Relaxed surfaces of Sr2Zn2As3 (C2/m)

Miller indices refer to the conventional cell with roughly a = 16.2 Å, b = 4.3 Å, c = 12.0 Å, beta = 126.3°. A slab's termination, or an adsorbate's site, needn't be the most stable one. Unless it was free, the lattice is the bulk crystal's, which may come from another functional.

A (010) slab (30 As, 20 Sr and 20 Zn atoms), relaxed in r2SCAN+rVV10:
70
Lattice="11.9025 0 0 2.3006 13.0231 0 0 0 23.9367" pbc="T T F"
As 10.241 1.215 7.618
Sr 7.865 3.306 7.593
As 12.335 5.517 7.609
Zn 10.113 6.409 7.618
Zn 4.09 6.614 7.618
As 1.868 7.507 7.609
Sr 6.338 9.717 7.593
As 3.962 11.809 7.618
As 5.085 4.447 7.688
As 9.118 8.576 7.688
Sr 4.118 1.532 7.883
Sr 10.085 11.491 7.883
Zn 0.739 1.024 8.177
Zn 13.464 11.999 8.177
As 6.744 0.987 9.644
As 7.459 12.036 9.644
Sr 11.252 3.561 9.702
Sr 2.951 9.462 9.702
As 8.693 5.197 9.77
Zn 6.146 5.273 9.792
Zn 8.057 7.75 9.792
As 5.51 7.826 9.77
Zn 9.348 0.561 9.857
Sr 2.708 5.124 9.873
Sr 11.495 7.899 9.873
Zn 4.855 12.462 9.857
As 2.04 2.022 9.969
As 12.163 11.001 9.969
Zn 0.866 1.1 11.968
Sr 4.371 1.364 11.968
As 10.316 1.467 11.968
Sr 7.746 3.149 11.968
As 5.042 4.513 11.968
As 12.253 5.534 11.968
Zn 9.694 6.038 11.968
Zn 4.509 6.985 11.968
As 1.95 7.489 11.968
As 9.161 8.51 11.968
Sr 6.457 9.875 11.968
As 3.887 11.556 11.968
Sr 9.832 11.659 11.968
Zn 13.337 11.923 11.968
As 2.04 2.022 13.967
As 12.163 11.001 13.967
Zn 9.348 0.561 14.079
Sr 2.708 5.124 14.064
Zn 6.146 5.273 14.144
Zn 8.057 7.75 14.144
Sr 11.495 7.899 14.064
Zn 4.855 12.462 14.079
Sr 11.252 3.561 14.235
As 8.693 5.197 14.166
As 5.51 7.826 14.166
Sr 2.951 9.462 14.235
As 6.744 0.987 14.293
As 7.459 12.036 14.293
Zn 0.739 1.024 15.76
Zn 13.464 11.999 15.76
Sr 4.118 1.532 16.053
Sr 10.085 11.491 16.053
As 5.085 4.447 16.249
As 9.118 8.576 16.249
As 10.241 1.215 16.319
Sr 7.865 3.306 16.344
As 12.335 5.517 16.327
Zn 10.113 6.409 16.319
Zn 4.09 6.614 16.319
As 1.868 7.507 16.327
Sr 6.338 9.717 16.344
As 3.962 11.809 16.319

A (010) slab (48 As, 32 Sr and 32 Zn atoms), relaxed in r2SCAN+rVV10 with the first 28 atoms held:
112
Lattice="11.9025 0 0 2.3006 13.0231 0 0 0 30.3392" pbc="T T F"
Zn 9.295 0.508 14.103
As 6.712 0.988 14.103
As 2.068 1.959 14.103
Sr 11.286 3.465 14.103
Sr 2.767 5.121 14.103
As 8.668 5.093 14.103
Zn 6.164 5.362 14.103
Zn 8.039 7.661 14.103
As 5.535 7.93 14.103
Sr 11.436 7.903 14.103
Sr 2.917 9.558 14.103
As 12.135 11.064 14.103
As 7.491 12.035 14.103
Zn 4.908 12.516 14.103
Zn 0.938 1.149 16.237
Sr 4.334 1.391 16.237
As 10.336 1.418 16.237
Sr 7.718 3.046 16.237
As 5.034 4.553 16.237
As 12.292 5.523 16.237
Zn 9.709 6.004 16.237
Zn 4.494 7.019 16.237
As 1.911 7.5 16.237
As 9.169 8.47 16.237
Sr 6.485 9.977 16.237
As 3.867 11.605 16.237
Sr 9.869 11.632 16.237
Zn 13.265 11.874 16.237
As 10.248 1.22 7.639
Sr 7.848 3.289 7.586
Sr 6.355 9.734 7.586
As 3.955 11.803 7.639
As 5.075 4.463 7.719
As 12.335 5.522 7.663
Zn 10.082 6.365 7.7
Zn 4.121 6.659 7.7
As 1.868 7.501 7.663
As 9.128 8.56 7.719
Sr 4.104 1.54 7.886
Sr 10.099 11.483 7.886
Zn 0.744 1.022 8.196
Zn 13.459 12.001 8.196
As 6.747 0.979 9.589
As 7.456 12.045 9.589
Sr 11.252 3.537 9.715
Sr 2.951 9.486 9.715
As 8.695 5.181 9.763
Zn 6.154 5.29 9.799
Zn 8.049 7.733 9.799
As 5.508 7.842 9.763
Zn 9.347 0.551 9.872
Sr 2.706 5.107 9.893
Sr 11.497 7.916 9.893
Zn 4.856 12.472 9.872
As 2.034 2.016 9.995
As 12.169 11.007 9.995
Sr 7.728 3.085 11.916
Sr 6.475 9.938 11.916
Sr 4.355 1.379 11.988
As 10.321 1.442 11.99
As 5.046 4.537 11.998
As 12.268 5.533 12.009
Zn 9.695 6.018 11.957
Zn 4.508 7.006 11.957
As 1.935 7.49 12.009
As 9.157 8.486 11.998
As 3.882 11.581 11.99
Sr 9.849 11.644 11.988
Zn 0.898 1.117 12.059
Zn 13.305 11.906 12.059
As 6.736 0.978 18.33
As 2.056 1.975 18.341
As 8.683 5.07 18.349
Zn 6.203 5.394 18.281
Zn 8 7.629 18.281
As 5.52 7.953 18.349
As 12.147 11.048 18.341
As 7.467 12.045 18.33
Zn 9.309 0.494 18.382
Sr 11.276 3.426 18.423
Sr 2.747 5.132 18.351
Sr 11.456 7.891 18.351
Sr 2.927 9.597 18.423
Zn 4.894 12.529 18.382
As 5.068 4.495 20.345
As 9.135 8.528 20.345
Sr 4.395 1.405 20.446
Sr 9.808 11.618 20.446
Zn 0.948 1.221 20.54
Zn 9.657 5.961 20.467
Zn 4.546 7.062 20.467
Zn 13.255 11.802 20.54
As 10.309 1.33 20.577
Sr 7.752 2.974 20.624
Sr 6.451 10.049 20.624
As 3.894 11.693 20.577
As 12.257 5.533 20.75
As 1.946 7.49 20.75
Zn 6.358 5.489 22.143
Zn 7.845 7.534 22.143
Sr 2.997 4.972 22.453
Sr 11.206 8.051 22.453
Zn 8.922 0.147 22.639
As 2.027 2.048 22.62
As 12.176 10.975 22.62
Zn 5.281 12.876 22.639
As 6.669 0.989 22.676
As 8.756 5.291 22.7
As 5.447 7.732 22.7
As 7.534 12.034 22.676
Sr 11.156 3.222 22.753
Sr 3.047 9.801 22.753
